Relaxed surfaces of GeSSe (I212121)

Miller indices refer to the conventional cell with roughly a = 5.7 Å, b = 5.6 Å, c = 9.4 Å. A slab's termination, or an adsorbate's site, needn't be the most stable one. Unless it was free, the lattice is the bulk crystal's, which may come from another functional.

A (001) slab (16 Ge, 16 S and 16 Se atoms), relaxed in r2SCAN+rVV10 with the first 26 atoms held:
48
Lattice="8.0411 0 0 0.2436 8.0374 0 0 0 32.6122" pbc="T T F"
Ge 3.046 1.005 11.628
Ge 7.188 5.023 11.628
S 3.016 2.926 12.771
S 7.218 3.102 12.771
S 7.159 6.945 12.771
S 3.319 7.12 12.771
Ge 1.096 3.014 13.914
Ge 5.239 7.033 13.914
Se 1.056 0.984 15.11
Se 5.036 1.026 15.11
Se 1.137 5.044 15.11
Se 5.198 5.002 15.11
Ge 7.066 1.005 16.306
Ge 3.168 5.023 16.306
S 7.037 2.926 17.449
S 3.197 3.102 17.449
S 3.138 6.945 17.449
S 7.34 7.12 17.449
Ge 5.117 3.014 18.592
Ge 1.218 7.033 18.592
Se 1.015 1.026 19.788
Se 5.077 0.984 19.788
Se 1.178 5.002 19.788
Se 5.158 5.044 19.788
Ge 3.046 1.005 20.984
Ge 7.188 5.023 20.984
S 2.87 7.099 7.815
S 7.079 2.047 7.908
Ge 4.547 5.497 7.85
S 7.32 8.026 7.89
S 3.488 3.384 7.973
Ge 5.204 2.612 9.119
Ge 1.111 7.309 9.138
Se 0.961 5.126 10.11
Se 5.02 0.694 10.437
Se 5.121 4.67 10.444
Se 0.986 1.146 10.562
S 3.113 2.945 22.02
S 3.104 7.114 22.032
S 6.892 6.937 22.184
S 7.321 3.265 22.375
Ge 1.317 3.112 23.341
Ge 4.88 6.955 23.326
Se 5.34 0.815 24.487
Se 2.035 5.046 24.645
Se 4.386 4.952 24.562
Se 1.195 1.226 24.739
Ge 7.703 7.602 24.683

A (110) slab (16 Ge, 16 S and 16 Se atoms), relaxed in r2SCAN+rVV10:
48
Lattice="8.0411 0 0 0 9.3561 0 0 0 30.0169" pbc="T T F"
Se 7.493 0.287 7.297
Se 4.344 5.57 7.482
S 1.543 3.078 7.849
Ge 1.716 0.809 8.14
Ge 3.389 3.814 8.881
Ge 7 8.014 8.94
S 4.977 2.22 8.997
S 0.852 6.807 8.989
S 4.902 7.124 8.966
Ge 4.913 1.1 10.928
Se 6.974 4.516 10.902
Ge 0.947 5.738 10.949
Se 2.818 9.345 11.004
Se 2.977 4.549 11.079
Se 6.836 9.104 11.061
S 4.933 2.241 12.854
S 0.899 6.921 12.852
Ge 6.847 3.387 12.967
Ge 2.803 8.09 13.019
S 0.711 2.225 13.091
S 4.741 6.98 13.096
Se 2.746 4.567 14.944
Ge 0.726 1.115 15.03
Se 6.79 4.599 14.99
Ge 4.757 5.793 14.987
Se 6.734 9.278 15.027
Se 2.737 9.245 15.073
S 0.742 2.302 16.921
S 4.771 6.903 16.926
Ge 2.68 3.412 16.998
Ge 6.677 8.065 17.05
S 4.584 2.243 17.165
S 0.55 6.919 17.163
Se 2.506 9.227 18.938
Se 6.688 4.426 18.956
Se 2.665 4.667 19.013
Ge 4.536 1.06 19.068
Ge 0.57 5.778 19.089
Se 6.55 9.194 19.115
S 4.631 2.129 21.028
S 0.506 6.898 21.02
S 0.581 2.446 21.051
Ge 6.524 3.336 21.077
Ge 2.094 8.492 21.136
Ge 3.767 5.487 21.877
S 3.94 7.757 22.168
Se 1.138 0.892 22.535
Se 6.031 4.965 22.72

A (013) slab (20 Ge, 20 S and 20 Se atoms), relaxed in r2SCAN+rVV10 with the first 22 atoms held:
60
Lattice="5.7714 0 0 0 19.2273 0 0 0 27.5228" pbc="T T F"
Se 1.443 2.251 11.732
Se 4.329 11.864 11.732
Ge 0 4.081 12.082
Ge 2.886 13.695 12.082
S 1.317 5.86 12.399
S 4.203 15.474 12.399
Ge 0 7.639 12.716
Ge 2.886 17.253 12.716
Se 1.443 9.47 13.066
Se 4.329 19.083 13.066
S 4.455 3.415 13.761
S 1.569 13.028 13.761
Se 4.329 6.973 14.457
Se 1.443 16.587 14.457
Ge 2.886 8.803 14.806
Ge 0 18.417 14.806
S 1.317 0.969 15.124
S 4.203 10.582 15.124
Ge 0 2.748 15.441
Ge 2.886 12.361 15.441
Se 1.443 4.578 15.791
Se 4.329 14.192 15.791
S 0.294 14.554 7.291
Ge 0.064 16.774 7.759
Se 1.444 0.569 7.852
Se 4.057 9.642 7.852
S 2.144 2.708 7.958
S 4.614 13.386 8.199
Ge 3.565 7.309 8.374
Se 1.203 7.181 8.65
Se 3.687 16.571 8.691
Ge 0.091 9.166 9.26
Ge 2.922 18.698 9.392
S 1.394 10.914 9.636
S 4.401 0.985 10.001
Ge 2.997 2.731 10.014
Ge 5.754 12.616 10.005
Se 4.346 4.658 10.259
Se 1.459 14.418 10.379
S 4.544 8.412 10.98
S 1.558 18.006 11.058
S 1.558 8.05 16.465
S 4.544 17.644 16.543
Se 1.459 11.638 17.143
Se 4.346 2.171 17.264
Ge 2.997 4.098 17.509
S 4.401 5.844 17.522
Ge 5.754 13.441 17.518
S 1.394 15.142 17.886
Ge 2.922 7.358 18.131
Ge 0.091 16.89 18.263
Se 3.687 9.486 18.832
Se 1.203 18.876 18.872
Ge 3.565 18.747 19.149
S 4.614 12.67 19.324
S 2.144 4.121 19.565
Se 1.444 6.26 19.671
Se 4.057 16.415 19.671
Ge 0.064 9.282 19.764
S 0.294 11.502 20.232

A (012) slab (12 Ge, 12 S and 12 Se atoms), relaxed in r2SCAN+rVV10 with the first 18 atoms held:
36
Lattice="5.7714 0 0 0 14.5924 0 0 0 24.7107" pbc="T T F"
Ge 0 8.454 10.54
Se 1.443 10.318 10.542
Se 1.443 2.977 10.579
Ge 0 4.84 10.581
S 1.317 6.647 10.56
S 1.569 13.944 10.56
Se 4.329 0.873 12.337
Ge 2.886 13.602 12.335
S 4.455 4.499 12.355
Se 4.329 8.125 12.374
Ge 2.886 9.988 12.376
S 4.203 11.795 12.355
Ge 0 4.158 14.13
Se 1.443 6.021 14.132
Ge 0 0.544 14.171
S 1.317 2.351 14.15
S 1.569 9.647 14.15
Se 1.443 13.272 14.169
Se 1.217 13.911 6.984
S 0.56 9.933 7.431
Ge 0.093 12.088 7.814
Ge 2.51 3.395 8.383
S 4.851 8.928 8.426
S 4.053 1.452 8.532
Se 4.344 5.078 8.744
Se 3.841 12.079 8.831
Ge 2.877 14.295 8.797
Ge 4.848 12.157 15.505
S 4.304 7.696 15.561
Ge 3.012 5.873 15.887
S 4.571 14.419 15.932
Se 4.369 3.944 16.039
Ge 2.768 9.223 16.049
Se 3.235 11.27 17.117
Se 1.256 8.191 17.592
S 2.214 6.228 17.936

A (101) slab (12 Ge, 12 S and 12 Se atoms), relaxed in r2SCAN+rVV10:
36
Lattice="5.5991 0 0 0 10.993 0 0 0 28.6361" pbc="T T F"
Se 0.823 1.814 6.953
S 2.746 9.888 8.093
S 0.042 3.577 8.237
Ge 1.51 0.593 8.819
Se 5.428 7.689 9.149
Ge 4.488 5.552 9.617
Ge 4.128 9.509 9.815
Se 2.974 2.043 9.989
Ge 1.436 3.781 10.021
S 2.364 5.828 10.194
S 5.568 0.135 10.397
Se 2.709 9.284 11.689
Se 5.511 3.721 11.88
S 5.494 7.359 13.087
S 2.686 1.819 13.376
Ge 4.11 9.051 13.568
Ge 1.287 3.503 13.817
Se 2.724 5.303 14.318
Se 5.519 10.799 14.318
Ge 1.287 7.102 14.819
Ge 4.11 1.554 15.068
S 2.686 8.786 15.26
S 5.494 3.246 15.549
Se 5.511 6.884 16.756
Se 2.709 1.321 16.947
S 5.568 10.47 18.239
S 2.364 4.777 18.442
Ge 1.436 6.825 18.615
Se 2.974 8.562 18.647
Ge 4.128 1.096 18.821
Ge 4.488 5.053 19.019
Se 5.428 2.916 19.487
Ge 1.51 10.013 19.817
S 0.042 7.028 20.399
S 2.746 0.717 20.543
Se 0.823 8.791 21.683
